Relaxed structures from a DFT study of the reaction NH3(g) → NH2* + H* (dissociative adsorption) at the two atoms of one dimer (bare Si and bare Si) on clean Si(001)-2×1

They can include metastable forms and reference structures, such as a clean host or a free molecule. Learned potentials proposed many of the starting structures, and made any amorphous part.

A slab (H35NSi112), relaxed in r2SCAN+rVV10 with the first 64 atoms held:
148
Lattice="15.3748 0 0 0 15.3748 0 0 0 25" pbc="T T F"
H 1.922 0.789 6
H 5.766 0.789 6
H 9.609 0.789 6
H 13.453 0.789 6
H 1.922 3.055 6
H 5.766 3.055 6
H 9.609 3.055 6
H 13.453 3.055 6
H 1.922 4.633 6
H 5.766 4.633 6
H 9.609 4.633 6
H 13.453 4.633 6
H 1.922 6.899 6
H 5.766 6.899 6
H 9.609 6.899 6
H 13.453 6.899 6
H 1.922 8.476 6
H 5.766 8.476 6
H 9.609 8.476 6
H 13.453 8.476 6
H 1.922 10.742 6
H 5.766 10.742 6
H 9.609 10.742 6
H 13.453 10.742 6
H 1.922 12.32 6
H 5.766 12.32 6
H 9.609 12.32 6
H 13.453 12.32 6
H 1.922 14.586 6
H 5.766 14.586 6
H 9.609 14.586 6
H 13.453 14.586 6
Si 1.922 1.922 6.968
Si 5.766 1.922 6.968
Si 9.609 1.922 6.968
Si 13.453 1.922 6.968
Si 1.922 5.766 6.968
Si 5.766 5.766 6.968
Si 9.609 5.766 6.968
Si 13.453 5.766 6.968
Si 1.922 9.609 6.968
Si 5.766 9.609 6.968
Si 9.609 9.609 6.968
Si 13.453 9.609 6.968
Si 1.922 13.453 6.968
Si 5.766 13.453 6.968
Si 9.609 13.453 6.968
Si 13.453 13.453 6.968
Si 0 1.922 8.327
Si 3.844 1.922 8.327
Si 7.687 1.922 8.327
Si 11.531 1.922 8.327
Si 0 5.766 8.327
Si 3.844 5.766 8.327
Si 7.687 5.766 8.327
Si 11.531 5.766 8.327
Si 0 9.609 8.327
Si 3.844 9.609 8.327
Si 7.687 9.609 8.327
Si 11.531 9.609 8.327
Si 0 13.453 8.327
Si 3.844 13.453 8.327
Si 7.687 13.453 8.327
Si 11.531 13.453 8.327
Si 3.86 0 9.685
Si 7.629 0 9.682
Si 15.308 0 9.684
Si 3.909 3.844 9.678
Si 7.675 3.844 9.683
Si 11.598 3.844 9.68
Si 15.355 3.844 9.685
Si 3.86 7.688 9.685
Si 7.629 7.687 9.682
Si 11.55 7.689 9.685
Si 15.308 7.687 9.684
Si 3.909 11.531 9.683
Si 7.671 11.531 9.685
Si 11.589 11.531 9.686
Si 15.355 11.531 9.686
Si 11.55 15.373 9.685
Si 1.889 0 10.941
Si 9.585 0.001 10.942
Si 1.953 3.844 10.933
Si 9.645 3.844 10.937
Si 1.889 7.688 10.941
Si 9.585 7.686 10.943
Si 1.952 11.531 10.938
Si 9.634 11.531 10.95
Si 13.423 0.004 11.148
Si 5.794 3.844 11.133
Si 13.48 3.844 11.144
Si 5.74 7.689 11.136
Si 13.423 7.683 11.148
Si 5.796 11.531 11.142
Si 13.477 11.531 11.145
Si 5.739 15.373 11.136
Si 1.921 1.926 12.263
Si 9.612 1.921 12.256
Si 1.921 5.762 12.263
Si 9.612 5.766 12.258
Si 1.92 9.61 12.267
Si 9.602 9.607 12.273
Si 1.921 13.452 12.267
Si 9.602 13.456 12.275
Si 5.774 1.92 12.537
Si 5.774 5.767 12.538
Si 5.768 9.608 12.55
Si 5.768 13.454 12.549
Si 13.441 1.928 12.56
Si 13.441 5.76 12.56
Si 13.445 9.609 12.555
Si 13.445 13.453 12.554
Si 0.107 1.823 13.804
Si 7.817 1.844 13.757
Si 3.746 2.027 13.787
Si 11.409 2.05 13.814
Si 11.41 5.638 13.815
Si 3.746 5.662 13.786
Si 7.817 5.843 13.76
Si 0.107 5.863 13.804
Si 0.103 9.503 13.803
Si 7.788 9.495 13.814
Si 3.739 9.718 13.799
Si 11.414 9.711 13.81
Si 3.74 13.346 13.799
Si 11.415 13.352 13.811
Si 0.103 13.555 13.802
Si 7.788 13.566 13.815
Si 2.859 0.001 14.529
Si 10.535 0.016 14.527
Si 2.859 7.688 14.529
Si 10.534 7.672 14.528
Si 0.996 11.529 14.537
Si 8.668 11.531 14.546
Si 1.004 3.843 14.556
Si 8.519 3.843 14.781
Si 0.637 0 15.249
Si 8.31 0.032 15.239
Si 8.309 7.656 15.24
Si 3.249 3.845 15.256
Si 10.872 3.844 15.303
Si 0.637 7.684 15.252
Si 3.22 11.532 15.261
Si 10.89 11.531 15.261
H 6.627 3.846 16.431
N 7.644 3.836 16.525
H 7.903 3 17.049
H 7.919 4.655 17.067
